Relaxed structures: P63/mmc Na3Sb(0001) on C2/c Y2SiO5(11-1)

6 cells of Na3Sb(0001) on 2 of Y2SiO5(11-1), with [1-100] along [112]; the film is strained by +4.1% and −0.1% in the plane and −0.2% along its normal. The learned potential PET-MAD placed the film on the substrate, for up to three pairs of terminations. DFT then relaxed up to 6 Å on each side of the interface, with the rest of the substrate held and the rest of the film rigid, and the same atoms of each slab alone.

The interface (90 Na, 160 O, 30 Sb, 32 Si and 64 Y atoms), relaxed in r2SCAN+rVV10:
376
Lattice="-0.1044 9.5448 0 -15.8952 0 0 0 0 60.48" pbc="T T F"
O -12.348 8.671 7.794
O -4.4 8.671 7.794
O -14.973 3.661 7.967
O -7.026 3.661 7.967
Y -11.811 6.621 8.114
Y -3.863 6.621 8.114
O -13.276 1.518 8.57
O -5.329 1.518 8.57
O -10.443 4.922 8.587
O -2.495 4.922 8.587
Y -14.486 8.827 8.658
Y -6.538 8.827 8.658
Si -14.66 2.329 8.815
Si -6.713 2.329 8.815
O -15.739 1.09 8.893
O -7.791 1.09 8.893
O -13.704 6.558 8.998
O -5.757 6.558 8.998
Y -11.501 0.55 9.371
Y -3.554 0.55 9.371
Y -15.432 5.214 9.428
Y -7.484 5.214 9.428
O -8.363 7.509 9.428
O -0.415 7.509 9.428
O -10.566 2.5 9.938
O -2.619 2.5 9.938
O -11.023 7.447 9.943
O -3.075 7.447 9.943
Si -10.592 4.134 9.991
Si -2.644 4.134 9.991
O -14.723 2.959 10.359
O -6.775 2.959 10.359
Si -9.541 7.928 10.479
Si -1.593 7.928 10.479
O -13.35 8.983 10.492
O -5.402 8.983 10.492
O -9.802 9.52 10.703
O -1.855 9.52 10.703
O -9.191 4.426 10.847
O -1.244 4.426 10.847
O -11.898 4.655 10.834
O -3.95 4.655 10.834
Y -8.673 1.972 11.254
Y -0.726 1.972 11.254
Y -12.725 6.748 11.351
Y -4.777 6.748 11.351
O -14.538 5.557 11.512
O -6.59 5.557 11.512
Si -13.607 0.057 11.977
Si -5.659 0.057 11.977
O -9.338 7.28 11.956
O -1.391 7.28 11.956
O -15.179 0.311 12.143
O -7.231 0.311 12.143
O -12.724 1.407 12.143
O -4.776 1.407 12.143
Y -13.507 3.555 12.094
Y -5.559 3.555 12.094
Y -8.414 5.396 12.762
Y -0.467 5.396 12.762
O -13.07 8.429 12.903
O -5.123 8.429 12.903
O -15.492 3.325 13.027
O -7.544 3.325 13.027
O -9.612 1.477 13.262
O -1.665 1.477 13.262
O -12.166 5.921 13.425
O -4.219 5.921 13.425
Y -8.884 8.903 13.505
Y -0.937 8.903 13.505
Y -11.618 1.236 14.139
Y -3.67 1.236 14.139
O -12.39 3.375 14.109
O -4.442 3.375 14.109
O -9.957 4.474 14.113
O -2.009 4.474 14.113
O -15.713 7.056 14.22
O -7.765 7.056 14.22
Si -11.531 4.738 14.352
Si -3.583 4.738 14.352
O -10.721 8.804 14.716
O -2.773 8.804 14.716
Y -8.553 2.803 14.908
Y -0.605 2.803 14.908
Y -12.551 7.6 14.964
Y -4.603 7.6 14.964
O -13.293 0.195 15.271
O -5.346 0.195 15.271
O -8.043 0.328 15.432
O -0.095 0.328 15.432
O -15.574 4.816 15.62
O -7.627 4.816 15.62
Si -15.687 6.441 15.728
Si -7.74 6.441 15.728
O -11.848 5.287 15.869
O -3.9 5.287 15.869
O -10.446 1.877 15.987
O -2.498 1.877 15.987
Si -14.554 0.723 16.128
Si -6.607 0.723 16.128
O -14.667 2.347 16.235
O -6.719 2.347 16.235
O -14.251 6.836 16.423
O -6.303 6.836 16.423
O -9.001 6.968 16.585
O -1.053 6.968 16.585
Y -13.741 4.36 16.948
Y -5.793 4.36 16.948
Y -9.848 9.109 16.892
Y -1.9 9.109 16.892
O -11.677 7.904 17.139
O -3.73 7.904 17.139
Si -10.763 2.426 17.503
Si -2.815 2.426 17.503
O -14.528 0.107 17.636
O -6.581 0.107 17.636
O -12.337 2.689 17.742
O -4.389 2.689 17.742
O -9.904 3.788 17.746
O -1.956 3.788 17.746
Y -10.676 5.928 17.716
Y -2.728 5.928 17.716
O -10.127 1.242 18.43
O -2.18 1.242 18.43
Y -13.514 7.805 18.351
Y -5.566 7.805 18.351
O -12.682 5.686 18.593
O -4.734 5.686 18.593
O -14.732 3.862 18.853
O -6.785 3.862 18.853
O -9.339 8.306 19.016
O -1.391 8.306 19.016
Y -13.9 1.744 19.096
Y -5.952 1.744 19.096
Y -8.79 3.621 19.73
Y -0.843 3.621 19.73
O -9.562 5.761 19.7
O -1.615 5.761 19.7
O -15.077 6.859 19.704
O -7.129 6.859 19.704
O -12.886 9.441 19.811
O -4.938 9.441 19.811
Si -8.703 7.123 19.943
Si -0.756 7.123 19.943
O -15.737 1.645 20.307
O -7.789 1.645 20.307
Y -13.673 5.189 20.499
Y -5.726 5.189 20.499
Y -9.619 0.44 20.555
Y -1.671 0.44 20.555
O -10.466 2.58 20.862
O -2.518 2.58 20.862
O -13.163 2.713 21.023
O -5.215 2.713 21.023
O -12.747 7.202 21.211
O -4.799 7.202 21.211
Si -12.86 8.826 21.319
Si -4.912 8.826 21.319
O -9.02 7.672 21.46
O -1.073 7.672 21.46
O -15.566 4.262 21.578
O -7.618 4.262 21.578
Si -11.727 3.108 21.719
Si -3.779 3.108 21.719
O -11.839 4.732 21.826
O -3.892 4.732 21.826
O -11.424 9.221 22.014
O -3.476 9.221 22.014
O -14.121 9.353 22.176
O -6.173 9.353 22.176
Y -14.863 1.949 22.483
Y -6.916 1.949 22.483
Y -10.913 6.745 22.539
Y -2.966 6.745 22.539
O -8.745 0.744 22.73
O -0.798 0.744 22.73
Si -15.883 4.811 23.094
Si -7.936 4.811 23.094
O -11.701 2.493 23.227
O -3.753 2.493 23.227
O -9.509 5.075 23.333
O -1.562 5.075 23.333
O -15.024 6.173 23.337
O -7.076 6.173 23.337
Y -15.796 8.313 23.307
Y -7.848 8.313 23.307
Y -10.582 0.645 23.942
Y -2.634 0.645 23.942
O -15.248 3.628 24.021
O -7.3 3.628 24.021
O -9.854 8.072 24.184
O -1.907 8.072 24.184
O -11.926 6.215 24.424
O -3.948 6.214 24.447
O -14.38 1.143 24.572
O -6.428 1.125 24.566
Y -11.082 4.127 24.679
Y -3.111 4.126 24.708
O -12.285 9.142 25.155
O -4.323 9.149 25.176
Y -5.973 6.008 25.326
O -10.008 2.26 25.397
Y -13.911 6.03 25.38
O -14.792 8.214 25.448
O -6.826 8.187 25.412
O -2.253 2.213 25.505
Si -13.796 9.535 25.489
Si -5.851 9.516 25.484
O -4.99 4.02 25.9
O -12.921 4.04 25.951
Y -10.819 7.513 26.09
Y -2.897 7.539 26.107
Y -14.727 2.836 26.179
Y -6.848 2.807 26.167
O -7.632 4.971 26.442
O -15.579 4.99 26.522
O -10.324 5.029 26.59
O -2.367 4.986 26.711
O -9.934 9.525 26.711
Si -9.969 1.599 26.89
O -2.002 9.541 26.876
O -13.894 0.622 26.981
O -5.972 0.582 26.98
Si -2.048 1.616 27.006
O -12.639 6.662 27.116
O -4.773 6.67 27.106
Si -8.905 5.369 27.367
O -8.513 1.97 27.527
O -0.556 2.073 27.496
Si -0.941 5.411 27.472
O -9.068 7.001 27.526
O -1.183 7.042 27.561
O -11.242 2.112 27.743
Y -15.788 8.941 27.784
Y -7.908 8.969 27.777
O -3.201 2.168 28.03
Y -4.24 4.287 27.976
Y -12.026 4.279 28.051
O -6.012 3.047 28.345
O -13.881 3.105 28.491
Si -12.939 7.198 28.665
Si -5.084 7.187 28.661
O -8.883 4.582 28.776
O -14.536 7.436 28.753
O -6.662 7.431 28.857
O -12.088 8.551 28.927
O -4.287 8.566 28.949
Y -12.839 1.047 28.994
Y -5.009 1.081 28.988
O -0.835 4.762 28.955
O -7.145 0.608 29.459
O -15.032 0.658 29.465
Y -15.778 2.74 29.525
O -12.449 5.889 29.519
O -4.505 5.889 29.48
Y -7.918 2.684 29.606
Na -2.34 6.617 29.929
Na -8.284 6.345 29.951
Na -14.721 5.78 30.334
Na -11.046 8.571 31.028
Na -6.404 8.675 31.017
Na -15.768 9.046 31.284
Sb -10.838 2.293 31.369
Na -11.37 5.42 31.544
Na -5.202 5.54 31.664
Sb -5.66 2.416 32.094
Na -2.913 0.96 32.401
Sb -0.196 2.628 32.6
Na -8.42 0.773 32.699
Sb -8.458 7.193 32.711
Sb -2.887 7.459 32.736
Sb -13.654 7.372 32.8
Na -13.289 1.008 32.879
Na -0.413 5.754 33.138
Na -8.167 4.208 33.52
Na -3.068 4.087 33.766
Na -13.569 4.287 33.936
Na -5.597 8.442 34.073
Na -11.005 8.012 34.218
Na -0.424 8.908 34.204
Na -5.629 2.369 35.458
Na -10.815 2.371 35.578
Na -0.324 2.511 35.657
Na -8.229 7.067 35.736
Na -2.959 7.13 35.737
Na -13.721 7.223 35.794
Na -13.53 0.736 37.206
Na -8.232 0.736 37.206
Na -2.934 0.736 37.206
Sb -13.572 3.892 37.206
Sb -8.273 3.892 37.206
Sb -2.975 3.892 37.206
Na -10.934 5.508 37.206
Na -5.635 5.508 37.206
Na -0.337 5.508 37.206
Sb -10.975 8.664 37.206
Sb -5.676 8.664 37.206
Sb -0.378 8.664 37.206
Na -10.897 2.343 38.776
Na -5.598 2.343 38.776
Na -0.3 2.343 38.776
Na -13.598 7.115 38.776
Na -8.3 7.115 38.776
Na -3.002 7.115 38.776
Na -13.563 3.931 40.339
Na -8.264 3.931 40.339
Na -2.966 3.931 40.339
Na -10.966 8.703 40.339
Na -5.667 8.703 40.339
Na -0.369 8.703 40.339
Na -13.525 0.766 41.909
Na -8.227 0.766 41.909
Na -2.929 0.766 41.909
Sb -10.887 2.383 41.909
Sb -5.588 2.383 41.909
Sb -0.29 2.383 41.909
Na -10.928 5.538 41.909
Na -5.63 5.538 41.909
Na -0.332 5.538 41.909
Sb -13.588 7.155 41.909
Sb -8.29 7.155 41.909
Sb -2.991 7.155 41.909
Na -13.563 3.932 43.479
Na -8.264 3.932 43.479
Na -2.966 3.932 43.479
Na -10.966 8.704 43.479
Na -5.667 8.704 43.479
Na -0.369 8.704 43.479
Na -10.897 2.344 45.043
Na -5.598 2.344 45.043
Na -0.3 2.344 45.043
Na -13.598 7.116 45.043
Na -8.3 7.116 45.043
Na -3.001 7.116 45.043
Na -13.53 0.736 46.612
Na -8.232 0.736 46.612
Na -2.934 0.736 46.612
Sb -13.572 3.892 46.612
Sb -8.273 3.892 46.612
Sb -2.975 3.892 46.612
Na -10.934 5.508 46.612
Na -5.635 5.508 46.612
Na -0.337 5.508 46.612
Sb -10.975 8.664 46.612
Sb -5.676 8.664 46.612
Sb -0.378 8.664 46.612
Na -10.897 2.343 48.182
Na -5.598 2.343 48.182
Na -0.3 2.343 48.182
Na -13.598 7.115 48.182
Na -8.3 7.115 48.182
Na -3.002 7.115 48.182
Na -13.561 3.923 49.685
Na -8.263 3.923 49.685
Na -2.964 3.923 49.685
Na -10.964 8.696 49.685
Na -5.666 8.696 49.685
Na -0.367 8.696 49.685
Na -13.516 0.784 51.204
Na -8.217 0.784 51.204
Na -2.919 0.784 51.204
Na -10.919 5.556 51.204
Na -5.62 5.556 51.204
Na -0.322 5.556 51.204
Sb -10.88 2.404 51.361
Sb -5.582 2.404 51.361
Sb -0.283 2.404 51.361
Sb -13.582 7.176 51.361
Sb -8.283 7.176 51.361
Sb -2.985 7.176 51.361
Na -13.552 3.921 52.747
Na -8.254 3.921 52.747
Na -2.956 3.921 52.747
Na -10.956 8.693 52.747
Na -5.657 8.693 52.747
Na -0.359 8.693 52.747

The strained slab of P63/mmc Na3Sb(0001) alone (90 Na and 30 Sb atoms), relaxed in r2SCAN+rVV10:
120
Lattice="-0.1044 9.5448 0 -15.8952 0 0 0 0 35.84" pbc="T T F"
Na -8.132 3.897 7.108
Na -13.73 3.965 7.12
Na -0.252 8.205 7.059
Na -5.712 8.409 7.083
Na -10.945 8.693 7.1
Na -2.883 4.145 7.184
Na -2.892 0.764 8.147
Sb -10.873 2.323 8.477
Sb -5.553 2.361 8.515
Na -10.903 5.47 8.471
Sb -13.554 7.091 8.472
Sb -8.273 7.094 8.468
Sb -2.971 7.184 8.457
Na -13.546 0.728 8.605
Na -8.186 0.732 8.609
Sb -0.291 2.409 8.561
Na -5.577 5.5 8.879
Na -0.333 5.522 9.05
Na -10.924 8.56 10.146
Na -5.483 8.845 10.144
Na -0.561 8.909 10.135
Na -2.95 3.471 10.193
Na -13.429 3.837 10.16
Na -8.344 3.852 10.153
Na -2.983 6.984 11.638
Na -13.637 7.138 11.631
Na -8.228 7.111 11.627
Na -10.876 2.225 11.65
Na -5.672 2.348 11.677
Na -0.215 2.373 11.702
Na -13.524 0.676 13.239
Na -8.226 0.676 13.239
Na -2.928 0.676 13.239
Sb -13.566 3.831 13.239
Sb -8.267 3.831 13.239
Sb -2.969 3.831 13.239
Na -10.928 5.448 13.239
Na -5.629 5.448 13.239
Na -0.331 5.448 13.239
Sb -10.969 8.604 13.239
Sb -5.67 8.604 13.239
Sb -0.372 8.604 13.239
Na -10.891 2.283 14.809
Na -5.593 2.283 14.809
Na -0.294 2.283 14.809
Na -13.592 7.055 14.809
Na -8.294 7.055 14.809
Na -2.995 7.055 14.809
Na -13.557 3.87 16.373
Na -8.258 3.87 16.373
Na -2.96 3.87 16.373
Na -10.96 8.643 16.373
Na -5.661 8.643 16.373
Na -0.363 8.643 16.373
Na -13.519 0.705 17.943
Na -8.221 0.705 17.943
Na -2.923 0.705 17.943
Sb -10.881 2.322 17.943
Sb -5.582 2.322 17.943
Sb -0.284 2.322 17.943
Na -10.922 5.478 17.943
Na -5.624 5.478 17.943
Na -0.326 5.478 17.943
Sb -13.582 7.095 17.943
Sb -8.284 7.095 17.943
Sb -2.985 7.095 17.943
Na -13.557 3.871 19.513
Na -8.258 3.871 19.513
Na -2.96 3.871 19.513
Na -10.96 8.644 19.513
Na -5.661 8.644 19.513
Na -0.363 8.644 19.513
Na -10.891 2.283 21.077
Na -5.592 2.283 21.077
Na -0.294 2.283 21.077
Na -13.592 7.056 21.077
Na -8.294 7.056 21.077
Na -2.995 7.056 21.077
Na -13.524 0.676 22.646
Na -8.226 0.676 22.646
Na -2.928 0.676 22.646
Sb -13.566 3.831 22.646
Sb -8.267 3.831 22.646
Sb -2.969 3.831 22.646
Na -10.928 5.448 22.646
Na -5.629 5.448 22.646
Na -0.331 5.448 22.646
Sb -10.969 8.604 22.646
Sb -5.67 8.604 22.646
Sb -0.372 8.604 22.646
Na -10.891 2.283 24.216
Na -5.593 2.283 24.216
Na -0.294 2.283 24.216
Na -13.592 7.055 24.216
Na -8.294 7.055 24.216
Na -2.995 7.055 24.216
Na -13.555 3.863 25.718
Na -8.257 3.863 25.718
Na -2.958 3.863 25.718
Na -10.958 8.635 25.718
Na -5.66 8.635 25.718
Na -0.361 8.635 25.718
Na -13.51 0.724 27.238
Na -8.211 0.724 27.238
Na -2.913 0.724 27.238
Na -10.913 5.496 27.238
Na -5.614 5.496 27.238
Na -0.316 5.496 27.238
Sb -10.874 2.343 27.395
Sb -5.576 2.343 27.395
Sb -0.277 2.343 27.395
Sb -13.576 7.116 27.395
Sb -8.277 7.116 27.395
Sb -2.979 7.116 27.395
Na -13.546 3.86 28.781
Na -8.248 3.86 28.781
Na -2.95 3.86 28.781
Na -10.95 8.633 28.781
Na -5.651 8.633 28.781
Na -0.353 8.633 28.781
